Relaxed structures from a DFT study of Ti on Ru's site in RuAl (Pm-3m)

They can include metastable forms and reference structures, such as a clean host or a free molecule. Learned potentials proposed many of the starting structures, and made any amorphous part.

A periodic cell (Al64Ru63Ti), relaxed in PBEsol:
128
Lattice="11.9032 0 0 0 11.9032 0 0 0 11.9032" pbc="T T T"
Ti 0.004 0.001 0.001
Ru 2.87 0 -0.001
Ru 5.952 0 -0.001
Ru 9.031 0 -0.001
Ru 0.001 2.871 -0.001
Ru 2.98 2.979 -0.001
Ru 5.952 2.973 -0.001
Ru 8.924 2.98 -0.001
Ru 0 5.951 -0.001
Ru 2.974 5.952 -0.001
Ru 5.952 5.952 -0.001
Ru 8.93 5.952 -0.001
Ru 2.98 8.924 -0.001
Ru 5.952 8.93 -0.001
Ru 8.924 8.924 -0.001
Ru 0.001 9.031 -0.001
Al 4.459 1.476 1.475
Al 7.445 1.476 1.475
Al 1.477 4.459 1.475
Al 4.465 4.464 1.479
Al 7.44 4.464 1.479
Al 10.428 4.459 1.475
Al 1.477 7.444 1.475
Al 4.465 7.439 1.479
Al 7.44 7.439 1.479
Al 10.428 7.444 1.475
Al 4.459 10.427 1.475
Al 7.445 10.427 1.475
Al 1.554 1.554 1.553
Al 10.35 1.553 1.551
Al 1.554 10.349 1.553
Al 10.351 10.351 1.551
Ru 0.001 0 2.869
Ru 2.98 0 2.979
Ru 5.952 0 2.973
Ru 8.924 0 2.979
Ru 0 2.979 2.979
Ru 2.998 2.998 2.997
Ru 5.952 2.973 2.972
Ru 8.907 2.997 2.996
Ru 0 5.952 2.973
Ru 2.973 5.952 2.972
Ru 5.952 5.952 2.97
Ru 8.931 5.952 2.972
Ru 0 8.924 2.979
Ru 2.998 8.906 2.997
Ru 5.952 8.93 2.972
Ru 8.907 8.906 2.996
Al 1.476 1.476 4.458
Al 4.465 1.48 4.463
Al 7.44 1.48 4.463
Al 10.428 1.476 4.458
Al 1.481 4.464 4.463
Al 4.472 4.471 4.471
Al 7.433 4.471 4.47
Al 10.423 4.464 4.463
Al 1.481 7.439 4.463
Al 4.472 7.432 4.471
Al 7.433 7.432 4.47
Al 10.423 7.439 4.463
Al 1.476 10.427 4.458
Al 4.465 10.423 4.463
Al 7.44 10.423 4.463
Al 10.428 10.427 4.458
Ru 0 0 5.951
Ru 2.974 0 5.951
Ru 5.952 0 5.951
Ru 8.93 0 5.951
Ru 0 2.973 5.951
Ru 2.973 2.973 5.951
Ru 5.952 2.971 5.951
Ru 8.931 2.973 5.951
Ru 0 5.952 5.951
Ru 2.971 5.952 5.951
Ru 5.952 5.952 5.951
Ru 8.933 5.952 5.951
Ru 0 8.93 5.951
Ru 2.973 8.93 5.951
Ru 5.952 8.932 5.951
Ru 8.931 8.93 5.951
Al 1.476 1.476 7.443
Al 4.465 1.48 7.438
Al 7.44 1.48 7.438
Al 10.428 1.476 7.444
Al 1.481 4.464 7.438
Al 4.472 4.471 7.431
Al 7.433 4.471 7.431
Al 10.423 4.464 7.438
Al 1.481 7.439 7.438
Al 4.472 7.432 7.431
Al 7.433 7.432 7.431
Al 10.423 7.439 7.438
Al 1.476 10.427 7.444
Al 4.465 10.423 7.438
Al 7.44 10.423 7.438
Al 10.428 10.427 7.444
Ru 2.98 0 8.923
Ru 5.952 0 8.929
Ru 8.924 0 8.923
Ru 0 2.979 8.923
Ru 2.998 2.997 8.905
Ru 5.952 2.973 8.929
Ru 8.907 2.997 8.905
Ru 0 5.952 8.929
Ru 2.973 5.952 8.929
Ru 5.952 5.952 8.932
Ru 8.931 5.952 8.93
Ru 0 8.924 8.923
Ru 2.998 8.906 8.905
Ru 5.952 8.93 8.929
Ru 8.907 8.906 8.906
Ru 0.001 0 9.03
Al 1.553 1.553 10.348
Al 1.553 10.35 10.349
Al 4.459 1.476 10.426
Al 7.445 1.476 10.426
Al 10.351 1.552 10.35
Al 1.476 4.459 10.426
Al 4.465 4.464 10.422
Al 7.44 4.464 10.422
Al 10.428 4.458 10.427
Al 1.476 7.444 10.426
Al 4.465 7.439 10.422
Al 7.44 7.439 10.422
Al 10.428 7.445 10.427
Al 4.459 10.427 10.426
Al 7.445 10.427 10.426
Al 10.352 10.352 10.351
